Relaxed structures from a DFT study of the aqueous cleavage of the Si-C bond of Si(OH)3-CH2SiH3 (a cluster model of SiC or SiCO) by HF; 1 further explicit water

They can include metastable forms and fragments. Learned potentials proposed many of the starting structures.

The reactants' complex (1 C, 1 F, 11 H, 4 O and 2 Si atoms, singlet), relaxed in B3LYP-D4 in a continuum of water:
19
pbc="F F F"
O 0.775 -0.525 0.921
Si 0.032 0.144 -0.373
O -1.056 1.232 0.265
O 1.068 0.946 -1.373
C -0.758 -1.186 -1.368
Si 0.366 -2.459 -2.167
F 1.437 1.075 3.077
O -0.581 2.348 2.693
H 1.093 0.023 1.669
H -1.54 1.81 -0.346
H 1.527 1.735 -1.046
H -1.351 -0.711 -2.171
H -1.472 -1.721 -0.717
H 1.266 -1.821 -3.162
H -0.442 -3.491 -2.868
H 1.206 -3.142 -1.149
H -0.87 1.986 1.817
H -1.286 2.122 3.321
H 0.587 1.634 2.977

The products' complex (1 C, 1 F, 11 H, 4 O and 2 Si atoms, singlet), relaxed in B3LYP-D4 in a continuum of water:
19
pbc="F F F"
O -1.414 -1.479 -0.587
Si -0.113 -1.52 -1.565
O 0.98 -2.669 -1.2
O 0.561 -0.063 -1.614
C -0.364 0.939 1.914
Si 1.407 0.351 1.824
F -0.603 -1.972 -3.033
O -0.79 2.218 -1.582
H -1.949 -2.279 -0.467
H 1.445 -2.623 -0.351
H 0.016 0.774 -1.597
H -0.859 0.829 0.939
H -0.928 0.35 2.655
H 2.059 0.443 3.16
H 1.484 -1.071 1.393
H 2.21 1.166 0.875
H -0.405 2 2.211
H -1.241 2.35 -0.732
H -1.498 2.254 -2.244

An intermediate (1 C, 1 F, 11 H, 4 O and 2 Si atoms, singlet), relaxed in B3LYP-D4 in a continuum of water:
19
pbc="F F F"
O 0.571 -2.053 -0.288
Si -0.442 -1.489 0.75
O -1.697 -0.596 0.315
O -0.83 -2.287 2.097
C 1.001 1.83 -0.123
Si 0.784 1.228 1.609
F 0.637 -1.315 -2.543
O -1.665 0.14 -2.205
H 0.632 -1.655 -1.54
H -1.732 -0.255 -0.637
H -0.2 -2.909 2.497
H 1.262 2.901 -0.098
H 0.073 1.709 -0.702
H -0.409 1.716 2.326
H 0.553 -0.309 1.545
H 2 1.255 2.45
H -1.52 1.092 -2.322
H -0.833 -0.286 -2.508
H 1.815 1.283 -0.624
